Relaxed structures from a DFT study of As on Ga's site at the As core of the 30° Shockley partial in GaAs (F-43m)

They can include metastable forms and reference structures, such as a clean host or a free molecule. Learned potentials proposed many of the starting structures, and made any amorphous part.

The defect in the dipole's cell (As289Ga287, charge +2), relaxed in r2SCAN:
576
Lattice="21.4436 -19.6645 0.9696 20.3312 19.6645 -0.8532 0 0 16.0337" pbc="T T T"
As 12.495 9.407 -0.359
Ga 28.723 10.213 -0.287
As 17.203 6.14 -0.184
As 24.155 6.121 -0.152
Ga 19.529 6.947 -0.15
Ga 26.462 6.931 -0.206
As 19.493 9.397 -0.163
As 26.427 9.384 -0.209
Ga 14.833 10.217 -0.233
Ga 21.812 10.208 -0.157
As 14.857 12.675 -0.204
Ga 17.292 3.696 -0.12
Ga 24.227 3.669 -0.099
As 21.808 12.662 -0.121
Ga 17.189 13.487 -0.131
Ga 24.117 13.473 -0.15
As 24.138 15.931 -0.072
Ga 22.036 0.401 0.042
As 17.252 15.942 -0.045
Ga 19.581 16.777 -0.018
As 12.98 -0.47 0.091
Ga 15.26 0.455 0.073
Ga 26.863 -2.859 0.235
Ga 12.98 -2.98 0.307
As 31.644 -3.587 0.394
Ga 10.726 -6.332 0.468
Ga 31.623 -6.067 0.495
As 10.745 -3.91 0.467
As 8.388 -7.013 0.595
Ga 6.1 -2.917 0.718
Ga 34.001 -2.809 0.861
As 6.174 -0.435 0.869
Ga 3.913 0.444 0.981
As 41.225 -0.425 1.103
Ga 38.933 0.412 1.162
As 4.215 2.888 1.206
As 34.163 -0.368 1.28
Ga 6.559 3.714 1.258
As 6.626 6.16 1.365
Ga 34.489 3.742 1.506
As 34.526 6.185 1.536
Ga 8.968 6.937 1.557
Ga 11.328 10.257 1.618
As 9.544 -0.604 1.707
As 11.444 2.836 1.674
As 32.19 2.991 1.675
As 13.682 6.126 1.724
Ga 29.91 6.987 1.671
As 29.891 9.429 1.694
Ga 13.818 3.676 1.813
Ga 27.684 3.673 1.849
As 27.623 6.13 1.79
Ga 16.027 6.944 1.807
As 16 9.398 1.786
As 22.967 9.392 1.843
Ga 18.33 10.212 1.839
Ga 25.277 10.201 1.804
As 25.268 12.658 1.836
As 18.446 2.862 1.91
As 25.385 2.853 1.91
Ga 20.764 3.677 1.92
As 20.688 6.127 1.862
Ga 23.003 6.938 1.853
As 18.34 12.667 1.875
Ga 20.66 13.485 1.894
As 23.221 -0.42 2.046
As 30.043 -0.411 1.954
As 11.763 0.379 2.044
Ga 25.524 0.401 2.008
As 20.709 15.942 1.979
Ga 23.022 16.773 1.961
As 16.303 -0.423 2.107
Ga 18.607 0.417 2.065
As 18.729 -16.789 2.21
Ga 21.037 -15.956 2.177
As 21.047 -3.686 2.189
Ga 16.431 -2.882 2.215
Ga 23.361 -2.87 2.191
As 21.102 -13.501 2.252
Ga 16.496 -12.674 2.312
Ga 23.418 -12.68 2.261
As 16.501 -10.222 2.335
As 23.446 -10.225 2.289
Ga 18.81 -9.41 2.29
Ga 25.768 -9.409 2.331
As 18.791 -6.955 2.273
As 25.766 -6.955 2.305
Ga 21.103 -6.14 2.256
As 14.137 -3.724 2.308
As 28.053 -3.68 2.283
Ga 30.374 -2.823 2.32
Ga 14.16 -6.189 2.351
Ga 28.092 -6.135 2.377
Ga 9.579 -3.041 2.416
Ga 32.17 0.651 2.377
As 30.449 -10.257 2.483
Ga 11.876 -9.456 2.466
As 11.862 -7.006 2.495
As 32.794 -6.935 2.535
Ga 7.241 -6.202 2.616
As 7.259 -3.742 2.672
Ga 35.137 -6.15 2.758
As 35.191 -3.693 2.843
Ga 7.412 0.481 2.801
Ga 37.547 -2.89 2.938
As 2.835 -0.425 2.981
Ga 0.545 0.423 3.037
As 37.791 -0.438 3.148
Ga 35.507 0.364 3.245
As 7.778 2.865 3.263
As 35.616 2.853 3.46
Ga 10.15 3.575 3.646
As 10.17 6.061 3.581
Ga 33.378 6.981 3.561
As 12.495 9.406 3.649
Ga 31.085 3.841 3.689
As 31.05 6.257 3.68
Ga 12.496 6.936 3.706
Ga 28.737 10.213 3.718
As 28.843 2.857 3.841
As 17.199 6.134 3.829
Ga 26.469 6.943 3.8
As 19.494 9.397 3.845
As 26.433 9.396 3.798
Ga 14.83 10.222 3.778
As 14.848 12.682 3.806
As 14.953 2.871 3.867
As 21.924 2.854 3.935
Ga 17.29 3.688 3.9
Ga 24.229 3.67 3.908
As 24.163 6.124 3.855
Ga 19.526 6.945 3.859
Ga 21.813 10.21 3.851
As 21.818 12.667 3.885
Ga 17.181 13.488 3.883
Ga 24.13 13.484 3.858
As 24.179 15.945 3.932
Ga 22.071 0.405 4.042
Ga 28.915 0.377 3.979
As 17.234 15.943 3.975
Ga 19.56 16.775 3.997
As 19.773 -0.418 4.063
As 26.628 -0.424 4.056
Ga 15.122 0.441 4.063
As 22.18 -16.781 4.175
Ga 17.575 -15.965 4.232
Ga 24.502 -15.945 4.187
As 17.586 -3.694 4.218
As 24.532 -3.692 4.219
Ga 19.89 -2.87 4.184
As 12.772 -0.446 4.236
As 17.637 -13.506 4.299
As 24.577 -13.493 4.269
Ga 19.945 -12.684 4.265
Ga 26.902 -12.674 4.333
As 19.963 -10.227 4.292
As 26.946 -10.217 4.35
Ga 22.278 -9.409 4.289
As 15.332 -6.971 4.343
As 22.265 -6.955 4.27
Ga 17.636 -6.15 4.279
Ga 24.585 -6.144 4.294
Ga 12.94 -2.948 4.288
Ga 26.851 -2.868 4.252
As 13.049 -10.246 4.438
Ga 15.349 -9.423 4.352
As 29.298 -6.934 4.407
As 31.66 -3.585 4.399
Ga 29.281 -9.404 4.459
Ga 10.669 -6.167 4.488
Ga 31.629 -6.066 4.5
As 10.635 -3.671 4.513
As 8.382 -6.998 4.606
Ga 6.162 -2.905 4.728
As 6.399 -0.439 4.848
Ga 34.041 -2.846 4.854
Ga 32.256 0.646 4.861
Ga 4.065 0.424 4.951
As 41.154 -0.425 5.13
Ga 38.864 0.415 5.204
As 4.238 2.878 5.206
As 34.38 -0.434 5.276
Ga 6.572 3.699 5.279
As 6.639 6.152 5.365
Ga 34.51 3.748 5.485
As 34.534 6.189 5.544
As 32.228 2.971 5.638
Ga 8.983 6.927 5.555
Ga 11.328 10.259 5.625
As 11.387 2.801 5.722
As 13.681 6.122 5.739
Ga 29.904 6.998 5.71
As 29.889 9.437 5.714
Ga 13.734 3.667 5.831
Ga 27.675 3.679 5.828
As 27.618 6.135 5.798
Ga 16.02 6.944 5.818
As 16.001 9.398 5.792
Ga 18.331 10.21 5.846
Ga 25.271 10.192 5.814
As 30.243 -0.354 5.948
As 18.449 2.861 5.922
As 25.378 2.853 5.92
Ga 20.764 3.675 5.929
As 20.687 6.125 5.87
Ga 23.001 6.934 5.858
As 22.962 9.386 5.851
As 25.256 12.644 5.851
As 18.344 12.665 5.88
Ga 20.664 13.486 5.898
Ga 18.601 0.414 6.035
Ga 25.487 0.4 6.047
As 20.716 15.942 5.976
Ga 23.028 16.78 5.955
As 16.297 -0.424 6.06
As 23.194 -0.423 6.075
As 18.713 -16.787 6.222
Ga 21.025 -15.953 6.189
As 21.042 -3.687 6.205
Ga 16.422 -2.879 6.206
Ga 23.355 -2.873 6.204
As 21.097 -13.498 6.262
Ga 16.502 -12.671 6.319
Ga 23.413 -12.672 6.272
As 16.503 -10.22 6.349
As 23.446 -10.218 6.297
Ga 18.81 -9.407 6.303
Ga 25.771 -9.401 6.342
As 18.788 -6.953 6.289
As 25.774 -6.945 6.313
Ga 14.159 -6.174 6.343
Ga 21.1 -6.14 6.269
As 14.126 -3.708 6.291
As 28.076 -3.661 6.288
Ga 30.403 -2.786 6.319
Ga 11.556 0.417 6.307
Ga 11.875 -9.456 6.441
As 11.864 -7.009 6.439
Ga 28.104 -6.121 6.383
As 30.453 -10.263 6.484
As 32.791 -6.933 6.545
Ga 7.224 -6.222 6.636
Ga 9.511 -3.013 6.638
As 7.219 -3.777 6.718
Ga 35.132 -6.147 6.778
As 35.176 -3.69 6.879
As 2.864 -0.417 6.926
Ga 37.526 -2.878 6.959
Ga 0.572 0.423 6.997
Ga 7.326 0.454 6.969
As 37.707 -0.419 7.204
As 9.482 -0.618 7.272
Ga 35.411 0.442 7.335
As 7.747 2.866 7.292
As 35.599 2.899 7.481
Ga 10.13 3.623 7.635
As 10.154 6.093 7.605
Ga 33.371 6.986 7.567
Ga 31.087 3.723 7.675
As 31.07 6.176 7.677
Ga 12.489 6.946 7.712
As 12.496 9.413 7.657
Ga 28.722 10.215 7.73
As 28.815 2.881 7.839
As 17.201 6.138 7.835
Ga 26.461 6.931 7.811
As 26.426 9.383 7.808
Ga 14.833 10.22 7.785
As 14.858 12.678 7.812
Ga 29.002 0.437 7.913
As 14.953 2.86 7.857
As 21.918 2.851 7.947
Ga 17.272 3.692 7.901
Ga 24.225 3.668 7.919
As 24.154 6.12 7.865
Ga 19.525 6.945 7.867
As 19.492 9.396 7.854
Ga 21.809 10.206 7.86
As 21.805 12.661 7.896
Ga 17.19 13.489 7.886
Ga 24.113 13.474 7.868
As 24.133 15.93 7.944
As 26.7 -0.412 8.034
As 17.252 15.943 7.972
Ga 19.581 16.778 7.999
As 12.969 -0.465 8.134
As 19.72 -0.416 8.078
Ga 15.212 0.426 8.066
Ga 22.028 0.401 8.059
As 22.186 -16.782 8.174
Ga 17.576 -15.959 8.248
Ga 24.508 -15.947 8.186
As 17.562 -3.686 8.228
As 24.541 -3.684 8.226
Ga 19.87 -2.866 8.193
As 17.636 -13.501 8.312
As 24.581 -13.494 8.268
Ga 19.944 -12.681 8.276
Ga 26.911 -12.683 8.335
As 19.966 -10.224 8.302
Ga 22.281 -9.406 8.3
As 22.27 -6.952 8.279
Ga 17.62 -6.143 8.289
Ga 24.591 -6.137 8.301
Ga 12.978 -2.928 8.305
Ga 26.863 -2.86 8.253
As 13.027 -10.225 8.446
As 26.948 -10.224 8.356
Ga 15.335 -9.416 8.36
As 15.312 -6.958 8.352
As 29.296 -6.938 8.415
As 31.645 -3.587 8.411
Ga 29.282 -9.41 8.462
Ga 10.724 -6.317 8.487
Ga 31.624 -6.066 8.511
As 10.752 -3.903 8.495
As 8.389 -7.013 8.613
Ga 6.091 -2.902 8.741
Ga 34.001 -2.808 8.878
As 6.128 -0.426 8.89
Ga 3.89 0.449 8.993
As 41.223 -0.424 9.121
Ga 38.932 0.411 9.18
As 4.21 2.89 9.222
As 34.166 -0.368 9.298
Ga 6.562 3.701 9.284
As 6.63 6.154 9.384
Ga 34.489 3.743 9.523
As 34.525 6.186 9.553
Ga 8.971 6.944 9.569
Ga 11.328 10.261 9.634
As 11.428 2.817 9.686
As 32.191 2.991 9.692
As 13.693 6.139 9.738
Ga 29.909 6.988 9.688
As 29.89 9.43 9.71
As 9.574 -0.623 9.791
Ga 13.743 3.689 9.814
As 27.623 6.13 9.807
Ga 16.024 6.954 9.823
As 16.004 9.406 9.802
Ga 25.272 10.196 9.821
As 18.437 2.86 9.927
As 25.385 2.852 9.927
Ga 20.753 3.674 9.937
Ga 27.683 3.673 9.866
As 20.684 6.124 9.879
Ga 22.998 6.935 9.87
As 22.963 9.387 9.86
Ga 18.331 10.216 9.856
As 25.261 12.649 9.852
As 18.342 12.671 9.893
Ga 20.661 13.487 9.911
As 30.044 -0.412 9.971
Ga 25.519 0.4 10.025
As 20.709 15.943 9.996
Ga 23.021 16.774 9.977
As 16.275 -0.414 10.123
As 23.213 -0.42 10.065
Ga 11.752 0.405 10.071
Ga 18.578 0.414 10.082
As 18.727 -16.789 10.226
Ga 21.034 -15.955 10.193
As 21.041 -3.684 10.206
Ga 16.41 -2.867 10.231
Ga 23.356 -2.87 10.208
As 21.102 -13.501 10.268
Ga 16.494 -12.67 10.33
Ga 23.418 -12.679 10.278
As 23.446 -10.224 10.306
Ga 18.808 -9.406 10.308
Ga 25.769 -9.408 10.348
As 18.786 -6.951 10.291
As 25.766 -6.954 10.322
Ga 21.1 -6.137 10.274
As 14.118 -3.706 10.32
As 28.054 -3.682 10.3
Ga 30.375 -2.824 10.337
As 16.499 -10.216 10.353
Ga 14.153 -6.165 10.368
Ga 28.094 -6.137 10.393
Ga 9.546 -3.016 10.423
Ga 32.172 0.651 10.393
As 30.449 -10.251 10.498
Ga 11.874 -9.452 10.482
As 11.861 -7.005 10.509
As 32.795 -6.932 10.552
Ga 7.229 -6.209 10.631
As 7.246 -3.761 10.686
Ga 35.138 -6.148 10.775
Ga 7.485 0.421 10.768
As 35.193 -3.692 10.86
Ga 37.548 -2.89 10.956
As 2.829 -0.425 11
Ga 0.543 0.422 11.058
As 37.794 -0.437 11.168
Ga 35.509 0.363 11.264
As 7.785 2.834 11.269
As 35.616 2.853 11.478
Ga 10.148 3.607 11.591
As 10.162 6.083 11.603
Ga 33.378 6.982 11.578
Ga 31.085 3.842 11.706
As 31.05 6.258 11.696
Ga 12.493 6.944 11.711
As 12.496 9.412 11.666
Ga 28.736 10.213 11.734
As 17.195 6.131 11.842
Ga 26.468 6.942 11.816
As 26.432 9.395 11.814
Ga 14.831 10.226 11.794
As 14.849 12.685 11.824
As 14.932 2.863 11.858
As 21.92 2.853 11.949
As 28.843 2.857 11.858
Ga 17.264 3.682 11.909
Ga 24.226 3.668 11.925
As 24.162 6.122 11.871
Ga 19.521 6.943 11.875
As 19.493 9.396 11.862
Ga 21.812 10.209 11.868
As 21.817 12.666 11.902
Ga 17.182 13.49 11.9
Ga 24.129 13.483 11.873
As 24.179 15.944 11.948
Ga 28.915 0.376 11.995
As 17.236 15.945 11.993
Ga 19.562 16.776 12.015
As 19.757 -0.416 12.081
As 26.628 -0.425 12.071
Ga 15.067 0.424 12.095
Ga 22.059 0.404 12.06
As 22.177 -16.781 12.191
Ga 17.575 -15.965 12.248
Ga 24.498 -15.945 12.199
As 17.575 -3.687 12.233
As 24.531 -3.691 12.235
Ga 19.881 -2.867 12.201
As 12.746 -0.441 12.194
As 17.637 -13.505 12.316
As 24.577 -13.493 12.285
Ga 19.945 -12.683 12.281
Ga 26.904 -12.674 12.344
As 19.963 -10.226 12.308
Ga 22.278 -9.409 12.306
As 22.264 -6.955 12.286
Ga 17.63 -6.143 12.297
Ga 24.585 -6.143 12.31
Ga 12.936 -2.893 12.309
Ga 26.851 -2.869 12.268
As 26.946 -10.217 12.367
Ga 15.345 -9.414 12.371
As 15.324 -6.958 12.36
As 29.299 -6.934 12.426
As 31.661 -3.585 12.417
As 13.048 -10.244 12.454
Ga 29.281 -9.404 12.475
Ga 10.668 -6.16 12.5
Ga 31.63 -6.066 12.518
As 10.639 -3.674 12.506
As 8.382 -6.999 12.618
Ga 6.161 -2.906 12.735
As 6.413 -0.44 12.835
Ga 34.042 -2.847 12.871
Ga 32.256 0.646 12.877
Ga 4.083 0.42 12.959
As 41.159 -0.425 13.154
Ga 38.868 0.414 13.225
As 4.236 2.876 13.216
As 34.38 -0.434 13.293
Ga 6.57 3.692 13.254
As 6.637 6.146 13.378
Ga 34.51 3.748 13.502
As 34.534 6.189 13.561
Ga 8.975 6.933 13.564
Ga 11.329 10.259 13.642
As 11.387 2.81 13.697
As 32.228 2.971 13.655
As 13.683 6.126 13.747
Ga 29.904 6.998 13.726
As 29.889 9.437 13.731
Ga 13.732 3.673 13.819
Ga 27.674 3.678 13.844
As 27.618 6.135 13.815
Ga 16.021 6.946 13.829
As 16.002 9.4 13.808
Ga 25.272 10.192 13.83
As 18.445 2.86 13.929
As 25.378 2.853 13.935
Ga 20.761 3.674 13.943
As 20.686 6.124 13.885
Ga 23.001 6.934 13.875
As 22.963 9.386 13.867
Ga 18.331 10.211 13.862
As 25.257 12.645 13.866
As 18.346 12.666 13.897
Ga 20.665 13.486 13.914
As 30.243 -0.354 13.964
As 20.719 15.943 13.994
Ga 23.033 16.779 13.97
As 16.285 -0.421 14.08
As 23.194 -0.424 14.088
Ga 18.594 0.414 14.063
Ga 25.487 0.4 14.062
As 18.714 -16.787 14.239
Ga 21.026 -15.954 14.206
As 21.041 -3.687 14.218
Ga 16.42 -2.874 14.229
Ga 23.354 -2.873 14.219
Ga 11.597 0.42 14.222
As 21.097 -13.499 14.279
Ga 16.501 -12.671 14.335
Ga 23.413 -12.673 14.288
As 23.446 -10.219 14.314
Ga 18.81 -9.407 14.318
As 18.788 -6.953 14.302
As 25.774 -6.945 14.33
Ga 21.1 -6.14 14.285
As 14.119 -3.696 14.3
As 28.076 -3.661 14.304
Ga 30.403 -2.786 14.335
As 16.503 -10.219 14.363
Ga 25.771 -9.401 14.357
Ga 14.155 -6.167 14.368
Ga 28.103 -6.12 14.4
As 30.451 -10.259 14.509
Ga 11.876 -9.456 14.458
As 11.863 -7.009 14.451
As 32.791 -6.933 14.564
Ga 7.227 -6.224 14.647
Ga 9.523 -3.031 14.62
As 7.224 -3.776 14.727
Ga 35.132 -6.147 14.795
As 35.176 -3.69 14.897
As 2.886 -0.419 14.944
Ga 37.527 -2.879 14.976
Ga 0.587 0.421 15.019
Ga 7.342 0.446 14.953
As 9.524 -0.613 15.22
As 37.707 -0.42 15.222
As 7.723 2.861 15.292
Ga 35.41 0.441 15.353
As 35.599 2.899 15.498
Ga 10.084 3.617 15.563
As 10.156 6.087 15.629
Ga 33.371 6.985 15.584
Ga 31.087 3.722 15.692
As 31.07 6.176 15.694
Ga 12.495 6.938 15.72
Ga 29.002 0.437 15.929
As 14.965 2.871 15.858
As 28.815 2.881 15.856
As 26.7 -0.412 16.049
As 21.919 2.852 15.96
As 19.731 -0.417 16.093
As 22.19 -16.783 16.191
Ga 24.512 -15.95 16.198
As 17.569 -3.69 16.241
As 24.542 -3.684 16.241
Ga 19.877 -2.869 16.21
Ga 17.576 -15.96 16.265
As 17.636 -13.502 16.327
As 24.581 -13.497 16.285
Ga 19.944 -12.682 16.292
Ga 26.908 -12.683 16.344
As 19.967 -10.226 16.317
Ga 22.281 -9.407 16.315
As 22.271 -6.953 16.294
Ga 17.624 -6.148 16.306
Ga 24.591 -6.137 16.317
As 26.947 -10.224 16.372
Ga 15.337 -9.422 16.376
As 15.315 -6.965 16.366
As 29.294 -6.937 16.434
As 13.028 -10.226 16.463
Ga 29.279 -9.408 16.482
